Relaxed surfaces of Ta5N4Pd2 (P63/mmc)

Miller indices refer to the conventional cell with roughly a = 2.9 Å, c = 36.3 Å. A slab's termination, or an adsorbate's site, needn't be the most stable one. Unless it was free, the lattice is the bulk crystal's, which may come from another functional.

A (0001) slab (8 N, 4 Pd and 10 Ta atoms), relaxed in RPBE:
22
Lattice="2.955 0 0 -1.4775 2.5591 0 0 0 49.3262" pbc="T T F"
Pd 0 1.706 7.497
Ta 1.478 0.853 9.618
N 0 1.706 11.106
Ta 1.478 0.853 12.547
N 0 1.706 14.004
Ta 1.478 0.853 15.463
N 0 1.706 16.918
Ta 1.478 0.853 18.381
N 0 1.706 19.813
Ta 1.478 0.853 21.304
Pd 0 1.706 23.469
Pd 1.478 0.853 25.857
Ta 0 1.706 28.022
N 1.478 0.853 29.513
Ta 0 1.706 30.945
N 1.478 0.853 32.409
Ta 0 1.706 33.863
N 1.478 0.853 35.322
Ta 0 1.706 36.78
N 1.478 0.853 38.22
Ta 0 1.706 39.708
Pd 1.478 0.853 41.829

A (0001) slab with H added as an adsorbate (1 H, 56 N, 28 Pd and 70 Ta atoms), relaxed in RPBE with the first 77 atoms held:
155
Lattice="-1.4775 7.6774 0 -7.3876 2.5591 0 0 0 49.3262" pbc="T T F"
Pd -2.955 1.706 6.247
Pd -7.388 4.265 6.247
Pd -4.433 4.265 6.247
Pd -1.478 4.265 6.247
Pd -5.91 6.824 6.247
Pd -2.955 6.824 6.247
Pd -7.388 9.384 6.247
Ta -1.478 0.853 8.368
Ta -5.91 3.412 8.368
Ta -2.955 3.412 8.368
Ta -7.388 5.971 8.368
Ta -4.433 5.971 8.368
Ta -1.478 5.971 8.368
Ta -5.91 8.53 8.368
N -2.955 1.706 9.856
N -7.388 4.265 9.856
N -4.433 4.265 9.856
N -1.478 4.265 9.856
N -5.91 6.824 9.856
N -2.955 6.824 9.856
N -7.388 9.384 9.856
Ta -1.478 0.853 11.297
Ta -5.91 3.412 11.297
Ta -2.955 3.412 11.297
Ta -7.388 5.971 11.297
Ta -4.433 5.971 11.297
Ta -1.478 5.971 11.297
Ta -5.91 8.53 11.297
N -2.955 1.706 12.754
N -7.388 4.265 12.754
N -4.433 4.265 12.754
N -1.478 4.265 12.754
N -5.91 6.824 12.754
N -2.955 6.824 12.754
N -7.388 9.384 12.754
Ta -1.478 0.853 14.213
Ta -5.91 3.412 14.213
Ta -2.955 3.412 14.213
Ta -7.388 5.971 14.213
Ta -4.433 5.971 14.213
Ta -1.478 5.971 14.213
Ta -5.91 8.53 14.213
N -2.955 1.706 15.668
N -7.388 4.265 15.668
N -4.433 4.265 15.668
N -1.478 4.265 15.668
N -5.91 6.824 15.668
N -2.955 6.824 15.668
N -7.388 9.384 15.668
Ta -1.478 0.853 17.131
Ta -5.91 3.412 17.131
Ta -2.955 3.412 17.131
Ta -7.388 5.971 17.131
Ta -4.433 5.971 17.131
Ta -1.478 5.971 17.131
Ta -5.91 8.53 17.131
N -2.955 1.706 18.563
N -7.388 4.265 18.563
N -4.433 4.265 18.563
N -1.478 4.265 18.563
N -5.91 6.824 18.563
N -2.955 6.824 18.563
N -7.388 9.384 18.563
Ta -1.478 0.853 20.054
Ta -5.91 3.412 20.054
Ta -2.955 3.412 20.054
Ta -7.388 5.971 20.054
Ta -4.433 5.971 20.054
Ta -1.478 5.971 20.054
Ta -5.91 8.53 20.054
Pd -2.955 1.706 22.219
Pd -7.388 4.265 22.219
Pd -4.433 4.265 22.219
Pd -1.478 4.265 22.219
Pd -5.91 6.824 22.219
Pd -2.955 6.824 22.219
Pd -7.388 9.384 22.219
Pd -1.478 0.853 24.607
Pd -5.91 3.412 24.607
Pd -2.955 3.412 24.607
Pd -7.388 5.971 24.607
Pd -4.433 5.971 24.607
Pd -1.478 5.971 24.607
Pd -5.91 8.53 24.607
Ta -2.955 1.706 26.775
Ta -7.388 4.265 26.775
Ta -4.433 4.265 26.775
Ta -1.478 4.265 26.775
Ta -5.91 6.824 26.775
Ta -2.955 6.824 26.775
Ta -7.388 9.384 26.775
N -1.477 0.853 28.265
N -5.91 3.412 28.265
N -2.955 3.412 28.265
N -7.388 5.971 28.265
N -4.433 5.971 28.265
N -1.478 5.971 28.265
N -5.91 8.53 28.265
Ta -2.955 1.706 29.698
Ta -7.388 4.265 29.698
Ta -4.433 4.265 29.698
Ta -1.478 4.265 29.698
Ta -5.91 6.824 29.698
Ta -2.955 6.824 29.698
Ta -7.388 9.384 29.698
N -1.477 0.853 31.16
N -5.91 3.412 31.161
N -2.955 3.412 31.16
N -7.388 5.971 31.161
N -4.433 5.971 31.161
N -1.478 5.971 31.161
N -5.91 8.53 31.16
Ta -2.955 1.706 32.615
Ta -7.388 4.265 32.616
Ta -4.433 4.265 32.616
Ta -1.478 4.265 32.616
Ta -5.91 6.824 32.616
Ta -2.955 6.824 32.616
Ta -7.388 9.383 32.616
N -1.478 0.853 34.073
N -5.91 3.412 34.074
N -2.955 3.412 34.073
N -7.388 5.971 34.074
N -4.433 5.971 34.074
N -1.478 5.971 34.074
N -5.91 8.53 34.073
Ta -2.955 1.706 35.531
Ta -7.388 4.266 35.533
Ta -4.433 4.265 35.533
Ta -1.477 4.265 35.532
Ta -5.91 6.824 35.533
Ta -2.955 6.824 35.532
Ta -7.388 9.384 35.532
N -1.478 0.853 36.968
N -5.909 3.411 36.974
N -2.955 3.412 36.968
N -7.389 5.971 36.974
N -4.432 5.973 36.974
N -1.478 5.971 36.973
N -5.91 8.531 36.968
Ta -2.955 1.706 38.462
Ta -7.39 4.257 38.456
Ta -4.425 4.267 38.456
Ta -1.488 4.262 38.458
Ta -5.916 6.83 38.456
Ta -2.953 6.836 38.458
Ta -7.379 9.376 38.458
Pd -1.524 0.883 40.628
Pd -5.93 3.41 40.577
Pd -2.958 3.357 40.628
Pd -7.38 5.99 40.577
Pd -4.42 5.955 40.577
Pd -1.478 5.971 40.578
Pd -5.861 8.555 40.628
H -2.955 1.706 41.636

A (0001) slab with H added as an adsorbate (1 H, 56 N, 28 Pd and 70 Ta atoms), relaxed in RPBE with the first 77 atoms held:
155
Lattice="-1.4775 7.6774 0 -7.3876 2.5591 0 0 0 49.3262" pbc="T T F"
Pd -2.955 1.706 6.247
Pd -7.388 4.265 6.247
Pd -4.433 4.265 6.247
Pd -1.478 4.265 6.247
Pd -5.91 6.824 6.247
Pd -2.955 6.824 6.247
Pd -7.388 9.384 6.247
Ta -1.478 0.853 8.368
Ta -5.91 3.412 8.368
Ta -2.955 3.412 8.368
Ta -7.388 5.971 8.368
Ta -4.433 5.971 8.368
Ta -1.478 5.971 8.368
Ta -5.91 8.53 8.368
N -2.955 1.706 9.856
N -7.388 4.265 9.856
N -4.433 4.265 9.856
N -1.478 4.265 9.856
N -5.91 6.824 9.856
N -2.955 6.824 9.856
N -7.388 9.384 9.856
Ta -1.478 0.853 11.297
Ta -5.91 3.412 11.297
Ta -2.955 3.412 11.297
Ta -7.388 5.971 11.297
Ta -4.433 5.971 11.297
Ta -1.478 5.971 11.297
Ta -5.91 8.53 11.297
N -2.955 1.706 12.754
N -7.388 4.265 12.754
N -4.433 4.265 12.754
N -1.478 4.265 12.754
N -5.91 6.824 12.754
N -2.955 6.824 12.754
N -7.388 9.384 12.754
Ta -1.478 0.853 14.213
Ta -5.91 3.412 14.213
Ta -2.955 3.412 14.213
Ta -7.388 5.971 14.213
Ta -4.433 5.971 14.213
Ta -1.478 5.971 14.213
Ta -5.91 8.53 14.213
N -2.955 1.706 15.668
N -7.388 4.265 15.668
N -4.433 4.265 15.668
N -1.478 4.265 15.668
N -5.91 6.824 15.668
N -2.955 6.824 15.668
N -7.388 9.384 15.668
Ta -1.478 0.853 17.131
Ta -5.91 3.412 17.131
Ta -2.955 3.412 17.131
Ta -7.388 5.971 17.131
Ta -4.433 5.971 17.131
Ta -1.478 5.971 17.131
Ta -5.91 8.53 17.131
N -2.955 1.706 18.563
N -7.388 4.265 18.563
N -4.433 4.265 18.563
N -1.478 4.265 18.563
N -5.91 6.824 18.563
N -2.955 6.824 18.563
N -7.388 9.384 18.563
Ta -1.478 0.853 20.054
Ta -5.91 3.412 20.054
Ta -2.955 3.412 20.054
Ta -7.388 5.971 20.054
Ta -4.433 5.971 20.054
Ta -1.478 5.971 20.054
Ta -5.91 8.53 20.054
Pd -2.955 1.706 22.219
Pd -7.388 4.265 22.219
Pd -4.433 4.265 22.219
Pd -1.478 4.265 22.219
Pd -5.91 6.824 22.219
Pd -2.955 6.824 22.219
Pd -7.388 9.384 22.219
Pd -1.478 0.853 24.608
Pd -5.91 3.412 24.608
Pd -2.955 3.412 24.608
Pd -7.388 5.971 24.608
Pd -4.433 5.971 24.608
Pd -1.478 5.971 24.608
Pd -5.91 8.53 24.608
Ta -2.955 1.706 26.777
Ta -7.388 4.265 26.777
Ta -4.433 4.265 26.777
Ta -1.478 4.265 26.777
Ta -5.91 6.824 26.777
Ta -2.955 6.824 26.777
Ta -7.388 9.384 26.777
N -1.478 0.853 28.266
N -5.91 3.412 28.266
N -2.955 3.412 28.266
N -7.388 5.971 28.266
N -4.433 5.971 28.266
N -1.478 5.971 28.266
N -5.91 8.53 28.266
Ta -2.955 1.706 29.7
Ta -7.388 4.265 29.7
Ta -4.433 4.265 29.7
Ta -1.478 4.265 29.7
Ta -5.91 6.824 29.7
Ta -2.955 6.824 29.7
Ta -7.388 9.384 29.7
N -1.477 0.853 31.162
N -5.91 3.412 31.161
N -2.955 3.412 31.161
N -7.388 5.971 31.161
N -4.432 5.971 31.162
N -1.478 5.971 31.162
N -5.91 8.53 31.161
Ta -2.955 1.706 32.617
Ta -7.388 4.265 32.616
Ta -4.433 4.265 32.617
Ta -1.478 4.265 32.616
Ta -5.91 6.825 32.616
Ta -2.955 6.824 32.617
Ta -7.388 9.384 32.617
N -1.478 0.853 34.075
N -5.91 3.412 34.074
N -2.955 3.412 34.074
N -7.388 5.971 34.074
N -4.432 5.971 34.075
N -1.477 5.972 34.075
N -5.91 8.531 34.074
Ta -2.955 1.706 35.534
Ta -7.388 4.265 35.532
Ta -4.433 4.265 35.534
Ta -1.477 4.266 35.532
Ta -5.91 6.824 35.532
Ta -2.955 6.824 35.535
Ta -7.387 9.384 35.534
N -1.481 0.854 36.974
N -5.911 3.413 36.97
N -2.954 3.412 36.97
N -7.388 5.971 36.968
N -4.431 5.967 36.974
N -1.475 5.974 36.974
N -5.911 8.529 36.97
Ta -7.377 4.263 38.448
Ta -1.485 4.257 38.448
Ta -5.914 6.835 38.448
Ta -2.958 1.708 38.469
Ta -4.433 4.262 38.469
Ta -2.955 6.824 38.462
Ta -7.384 9.385 38.469
Pd -1.47 0.86 40.578
Pd -5.862 3.384 40.63
Pd -3.004 3.384 40.63
Pd -7.388 5.971 40.574
Pd -4.442 5.974 40.578
Pd -1.475 5.962 40.578
Pd -5.91 8.587 40.63
H -4.433 2.559 41.654

A (0001) slab with H added as an adsorbate (1 H, 56 N, 28 Pd and 70 Ta atoms), relaxed in RPBE with the first 77 atoms held:
155
Lattice="-1.4775 7.6774 0 -7.3876 2.5591 0 0 0 49.3262" pbc="T T F"
Pd -2.955 1.706 6.247
Pd -7.388 4.265 6.247
Pd -4.433 4.265 6.247
Pd -1.478 4.265 6.247
Pd -5.91 6.824 6.247
Pd -2.955 6.824 6.247
Pd -7.388 9.384 6.247
Ta -1.478 0.853 8.368
Ta -5.91 3.412 8.368
Ta -2.955 3.412 8.368
Ta -7.388 5.971 8.368
Ta -4.433 5.971 8.368
Ta -1.478 5.971 8.368
Ta -5.91 8.53 8.368
N -2.955 1.706 9.856
N -7.388 4.265 9.856
N -4.433 4.265 9.856
N -1.478 4.265 9.856
N -5.91 6.824 9.856
N -2.955 6.824 9.856
N -7.388 9.384 9.856
Ta -1.478 0.853 11.297
Ta -5.91 3.412 11.297
Ta -2.955 3.412 11.297
Ta -7.388 5.971 11.297
Ta -4.433 5.971 11.297
Ta -1.478 5.971 11.297
Ta -5.91 8.53 11.297
N -2.955 1.706 12.754
N -7.388 4.265 12.754
N -4.433 4.265 12.754
N -1.478 4.265 12.754
N -5.91 6.824 12.754
N -2.955 6.824 12.754
N -7.388 9.384 12.754
Ta -1.478 0.853 14.213
Ta -5.91 3.412 14.213
Ta -2.955 3.412 14.213
Ta -7.388 5.971 14.213
Ta -4.433 5.971 14.213
Ta -1.478 5.971 14.213
Ta -5.91 8.53 14.213
N -2.955 1.706 15.668
N -7.388 4.265 15.668
N -4.433 4.265 15.668
N -1.478 4.265 15.668
N -5.91 6.824 15.668
N -2.955 6.824 15.668
N -7.388 9.384 15.668
Ta -1.478 0.853 17.131
Ta -5.91 3.412 17.131
Ta -2.955 3.412 17.131
Ta -7.388 5.971 17.131
Ta -4.433 5.971 17.131
Ta -1.478 5.971 17.131
Ta -5.91 8.53 17.131
N -2.955 1.706 18.563
N -7.388 4.265 18.563
N -4.433 4.265 18.563
N -1.478 4.265 18.563
N -5.91 6.824 18.563
N -2.955 6.824 18.563
N -7.388 9.384 18.563
Ta -1.478 0.853 20.054
Ta -5.91 3.412 20.054
Ta -2.955 3.412 20.054
Ta -7.388 5.971 20.054
Ta -4.433 5.971 20.054
Ta -1.478 5.971 20.054
Ta -5.91 8.53 20.054
Pd -2.955 1.706 22.219
Pd -7.388 4.265 22.219
Pd -4.433 4.265 22.219
Pd -1.478 4.265 22.219
Pd -5.91 6.824 22.219
Pd -2.955 6.824 22.219
Pd -7.388 9.384 22.219
Pd -1.478 0.853 24.607
Pd -5.91 3.412 24.607
Pd -2.955 3.412 24.607
Pd -7.388 5.971 24.607
Pd -4.433 5.971 24.607
Pd -1.478 5.971 24.607
Pd -5.91 8.53 24.607
Ta -2.955 1.706 26.775
Ta -7.388 4.265 26.775
Ta -4.433 4.265 26.775
Ta -1.478 4.265 26.775
Ta -5.91 6.824 26.775
Ta -2.955 6.824 26.775
Ta -7.388 9.384 26.775
N -1.478 0.853 28.263
N -5.91 3.412 28.263
N -2.955 3.412 28.263
N -7.388 5.971 28.263
N -4.433 5.971 28.263
N -1.478 5.971 28.263
N -5.91 8.53 28.263
Ta -2.955 1.706 29.696
Ta -7.388 4.265 29.696
Ta -4.433 4.265 29.696
Ta -1.478 4.265 29.697
Ta -5.91 6.824 29.696
Ta -2.955 6.824 29.696
Ta -7.388 9.383 29.696
N -1.478 0.853 31.158
N -5.91 3.412 31.157
N -2.955 3.412 31.158
N -7.388 5.972 31.158
N -4.433 5.972 31.158
N -1.478 5.971 31.158
N -5.91 8.53 31.158
Ta -2.955 1.706 32.613
Ta -7.388 4.265 32.612
Ta -4.432 4.265 32.612
Ta -1.478 4.265 32.614
Ta -5.91 6.825 32.613
Ta -2.955 6.824 32.613
Ta -7.388 9.383 32.612
N -1.478 0.852 34.07
N -5.91 3.412 34.066
N -2.954 3.412 34.071
N -7.388 5.973 34.071
N -4.433 5.972 34.07
N -1.478 5.97 34.071
N -5.909 8.53 34.07
Ta -2.955 1.706 35.532
Ta -7.389 4.266 35.524
Ta -4.431 4.266 35.524
Ta -1.478 4.265 35.534
Ta -5.91 6.824 35.532
Ta -2.955 6.824 35.532
Ta -7.388 9.382 35.524
N -1.476 0.854 36.968
N -5.91 3.412 36.953
N -2.957 3.412 36.969
N -7.387 5.97 36.969
N -4.432 5.969 36.968
N -1.477 5.973 36.969
N -5.912 8.531 36.968
Ta -7.368 4.255 38.441
Ta -4.451 4.254 38.441
Ta -7.388 9.405 38.441
Ta -2.949 1.708 38.462
Ta -1.478 4.265 38.462
Ta -5.914 6.829 38.462
Ta -2.957 6.818 38.462
Pd -1.46 0.853 40.587
Pd -5.91 3.412 40.634
Pd -2.975 3.417 40.585
Pd -7.382 5.951 40.585
Pd -4.441 5.956 40.587
Pd -1.463 5.986 40.585
Pd -5.919 8.545 40.587
H -5.91 3.412 42.287

A (0001) slab with OH added as an adsorbate (1 H, 56 N, 1 O, 28 Pd and 70 Ta atoms), relaxed in RPBE with the first 77 atoms held:
156
Lattice="-1.4775 7.6774 0 -7.3876 2.5591 0 0 0 49.3262" pbc="T T F"
Pd -2.955 1.706 6.247
Pd -7.388 4.265 6.247
Pd -4.433 4.265 6.247
Pd -1.478 4.265 6.247
Pd -5.91 6.824 6.247
Pd -2.955 6.824 6.247
Pd -7.388 9.384 6.247
Ta -1.478 0.853 8.368
Ta -5.91 3.412 8.368
Ta -2.955 3.412 8.368
Ta -7.388 5.971 8.368
Ta -4.433 5.971 8.368
Ta -1.478 5.971 8.368
Ta -5.91 8.53 8.368
N -2.955 1.706 9.856
N -7.388 4.265 9.856
N -4.433 4.265 9.856
N -1.478 4.265 9.856
N -5.91 6.824 9.856
N -2.955 6.824 9.856
N -7.388 9.384 9.856
Ta -1.478 0.853 11.297
Ta -5.91 3.412 11.297
Ta -2.955 3.412 11.297
Ta -7.388 5.971 11.297
Ta -4.433 5.971 11.297
Ta -1.478 5.971 11.297
Ta -5.91 8.53 11.297
N -2.955 1.706 12.754
N -7.388 4.265 12.754
N -4.433 4.265 12.754
N -1.478 4.265 12.754
N -5.91 6.824 12.754
N -2.955 6.824 12.754
N -7.388 9.384 12.754
Ta -1.478 0.853 14.213
Ta -5.91 3.412 14.213
Ta -2.955 3.412 14.213
Ta -7.388 5.971 14.213
Ta -4.433 5.971 14.213
Ta -1.478 5.971 14.213
Ta -5.91 8.53 14.213
N -2.955 1.706 15.668
N -7.388 4.265 15.668
N -4.433 4.265 15.668
N -1.478 4.265 15.668
N -5.91 6.824 15.668
N -2.955 6.824 15.668
N -7.388 9.384 15.668
Ta -1.478 0.853 17.131
Ta -5.91 3.412 17.131
Ta -2.955 3.412 17.131
Ta -7.388 5.971 17.131
Ta -4.433 5.971 17.131
Ta -1.478 5.971 17.131
Ta -5.91 8.53 17.131
N -2.955 1.706 18.563
N -7.388 4.265 18.563
N -4.433 4.265 18.563
N -1.478 4.265 18.563
N -5.91 6.824 18.563
N -2.955 6.824 18.563
N -7.388 9.384 18.563
Ta -1.478 0.853 20.054
Ta -5.91 3.412 20.054
Ta -2.955 3.412 20.054
Ta -7.388 5.971 20.054
Ta -4.433 5.971 20.054
Ta -1.478 5.971 20.054
Ta -5.91 8.53 20.054
Pd -2.955 1.706 22.219
Pd -7.388 4.265 22.219
Pd -4.433 4.265 22.219
Pd -1.478 4.265 22.219
Pd -5.91 6.824 22.219
Pd -2.955 6.824 22.219
Pd -7.388 9.384 22.219
Pd -1.478 0.851 24.61
Pd -5.911 3.411 24.61
Pd -2.956 3.411 24.61
Pd -7.388 5.97 24.61
Pd -4.433 5.97 24.61
Pd -1.478 5.97 24.61
Pd -5.911 8.529 24.61
Ta -2.956 1.705 26.778
Ta -7.388 4.264 26.778
Ta -4.433 4.264 26.778
Ta -1.478 4.264 26.778
Ta -5.911 6.823 26.778
Ta -2.956 6.823 26.778
Ta -7.388 9.382 26.778
N -1.478 0.851 28.268
N -5.911 3.411 28.268
N -2.956 3.411 28.268
N -7.388 5.97 28.268
N -4.433 5.97 28.268
N -1.478 5.97 28.268
N -5.911 8.529 28.268
Ta -2.956 1.704 29.701
Ta -7.388 4.263 29.701
Ta -4.433 4.263 29.701
Ta -1.478 4.263 29.701
Ta -5.911 6.823 29.701
Ta -2.956 6.823 29.701
Ta -7.388 9.382 29.701
N -1.478 0.851 31.164
N -5.911 3.41 31.164
N -2.956 3.41 31.164
N -7.388 5.97 31.164
N -4.433 5.969 31.164
N -1.478 5.969 31.164
N -5.911 8.529 31.164
Ta -2.956 1.704 32.619
Ta -7.388 4.263 32.619
Ta -4.433 4.263 32.619
Ta -1.478 4.263 32.619
Ta -5.911 6.822 32.619
Ta -2.956 6.822 32.619
Ta -7.388 9.382 32.619
N -1.479 0.851 34.077
N -5.91 3.41 34.077
N -2.956 3.41 34.079
N -7.389 5.97 34.077
N -4.434 5.969 34.077
N -1.478 5.969 34.077
N -5.91 8.528 34.077
Ta -2.956 1.705 35.538
Ta -7.388 4.264 35.534
Ta -4.433 4.263 35.538
Ta -1.479 4.263 35.538
Ta -5.911 6.822 35.536
Ta -2.957 6.822 35.534
Ta -7.388 9.381 35.534
N -1.478 0.852 36.973
N -5.91 3.409 36.973
N -2.956 3.41 36.98
N -7.388 5.969 36.975
N -4.434 5.97 36.975
N -1.479 5.969 36.973
N -5.911 8.528 36.975
Ta -2.94 1.7 38.47
Ta -7.39 4.265 38.454
Ta -4.444 4.251 38.47
Ta -1.483 4.278 38.469
Ta -5.911 6.822 38.464
Ta -2.957 6.82 38.454
Ta -7.386 9.381 38.454
Pd -1.437 0.828 40.595
Pd -5.948 3.384 40.595
Pd -2.956 3.409 40.597
Pd -7.39 5.976 40.588
Pd -4.44 5.964 40.588
Pd -1.482 6.016 40.595
Pd -5.904 8.524 40.588
O -1.482 7.671 42.272
H -1.491 7.664 43.243

A (0001) slab with OH added as an adsorbate (1 H, 56 N, 1 O, 28 Pd and 70 Ta atoms), relaxed in RPBE with the first 77 atoms held:
156
Lattice="-1.4775 7.6774 0 -7.3876 2.5591 0 0 0 49.3262" pbc="T T F"
Pd -2.955 1.706 6.247
Pd -7.388 4.265 6.247
Pd -4.433 4.265 6.247
Pd -1.478 4.265 6.247
Pd -5.91 6.824 6.247
Pd -2.955 6.824 6.247
Pd -7.388 9.384 6.247
Ta -1.478 0.853 8.368
Ta -5.91 3.412 8.368
Ta -2.955 3.412 8.368
Ta -7.388 5.971 8.368
Ta -4.433 5.971 8.368
Ta -1.478 5.971 8.368
Ta -5.91 8.53 8.368
N -2.955 1.706 9.856
N -7.388 4.265 9.856
N -4.433 4.265 9.856
N -1.478 4.265 9.856
N -5.91 6.824 9.856
N -2.955 6.824 9.856
N -7.388 9.384 9.856
Ta -1.478 0.853 11.297
Ta -5.91 3.412 11.297
Ta -2.955 3.412 11.297
Ta -7.388 5.971 11.297
Ta -4.433 5.971 11.297
Ta -1.478 5.971 11.297
Ta -5.91 8.53 11.297
N -2.955 1.706 12.754
N -7.388 4.265 12.754
N -4.433 4.265 12.754
N -1.478 4.265 12.754
N -5.91 6.824 12.754
N -2.955 6.824 12.754
N -7.388 9.384 12.754
Ta -1.478 0.853 14.213
Ta -5.91 3.412 14.213
Ta -2.955 3.412 14.213
Ta -7.388 5.971 14.213
Ta -4.433 5.971 14.213
Ta -1.478 5.971 14.213
Ta -5.91 8.53 14.213
N -2.955 1.706 15.668
N -7.388 4.265 15.668
N -4.433 4.265 15.668
N -1.478 4.265 15.668
N -5.91 6.824 15.668
N -2.955 6.824 15.668
N -7.388 9.384 15.668
Ta -1.478 0.853 17.131
Ta -5.91 3.412 17.131
Ta -2.955 3.412 17.131
Ta -7.388 5.971 17.131
Ta -4.433 5.971 17.131
Ta -1.478 5.971 17.131
Ta -5.91 8.53 17.131
N -2.955 1.706 18.563
N -7.388 4.265 18.563
N -4.433 4.265 18.563
N -1.478 4.265 18.563
N -5.91 6.824 18.563
N -2.955 6.824 18.563
N -7.388 9.384 18.563
Ta -1.478 0.853 20.054
Ta -5.91 3.412 20.054
Ta -2.955 3.412 20.054
Ta -7.388 5.971 20.054
Ta -4.433 5.971 20.054
Ta -1.478 5.971 20.054
Ta -5.91 8.53 20.054
Pd -2.955 1.706 22.219
Pd -7.388 4.265 22.219
Pd -4.433 4.265 22.219
Pd -1.478 4.265 22.219
Pd -5.91 6.824 22.219
Pd -2.955 6.824 22.219
Pd -7.388 9.384 22.219
Pd -1.478 0.853 24.608
Pd -5.91 3.412 24.608
Pd -2.955 3.412 24.608
Pd -7.388 5.971 24.608
Pd -4.433 5.971 24.608
Pd -1.478 5.971 24.608
Pd -5.91 8.531 24.608
Ta -2.955 1.706 26.776
Ta -7.388 4.265 26.776
Ta -4.433 4.265 26.776
Ta -1.478 4.265 26.776
Ta -5.911 6.825 26.776
Ta -2.955 6.825 26.776
Ta -7.388 9.384 26.776
N -1.478 0.853 28.266
N -5.911 3.412 28.266
N -2.955 3.412 28.266
N -7.388 5.972 28.266
N -4.433 5.972 28.266
N -1.478 5.972 28.266
N -5.911 8.531 28.266
Ta -2.955 1.706 29.699
Ta -7.388 4.265 29.699
Ta -4.433 4.265 29.699
Ta -1.478 4.265 29.699
Ta -5.911 6.825 29.699
Ta -2.956 6.825 29.699
Ta -7.388 9.384 29.699
N -1.478 0.853 31.161
N -5.911 3.412 31.162
N -2.956 3.413 31.161
N -7.388 5.972 31.162
N -4.433 5.971 31.162
N -1.478 5.972 31.161
N -5.911 8.531 31.161
Ta -2.956 1.706 32.616
Ta -7.388 4.265 32.617
Ta -4.433 4.266 32.617
Ta -1.478 4.266 32.617
Ta -5.911 6.824 32.617
Ta -2.955 6.825 32.617
Ta -7.388 9.384 32.617
N -1.478 0.853 34.073
N -5.911 3.412 34.075
N -2.956 3.413 34.074
N -7.388 5.972 34.075
N -4.433 5.971 34.075
N -1.478 5.971 34.075
N -5.911 8.53 34.074
Ta -2.956 1.706 35.529
Ta -7.387 4.266 35.533
Ta -4.434 4.266 35.535
Ta -1.477 4.266 35.534
Ta -5.91 6.824 35.535
Ta -2.956 6.824 35.534
Ta -7.388 9.384 35.534
N -1.478 0.852 36.969
N -5.912 3.412 36.974
N -2.955 3.414 36.97
N -7.387 5.971 36.973
N -4.432 5.972 36.975
N -1.478 5.97 36.974
N -5.91 8.532 36.97
Ta -2.954 1.708 38.442
Ta -7.39 4.258 38.461
Ta -4.418 4.264 38.465
Ta -1.49 4.266 38.462
Ta -5.911 6.818 38.461
Ta -2.955 6.843 38.462
Ta -7.386 9.382 38.461
Pd -1.517 0.923 40.607
Pd -2.914 3.347 40.607
Pd -5.915 3.412 40.587
Pd -7.377 5.975 40.579
Pd -4.417 5.962 40.589
Pd -1.491 5.98 40.589
Pd -5.925 8.525 40.574
O -2.316 2.077 42.405
H -1.656 2.455 43.01
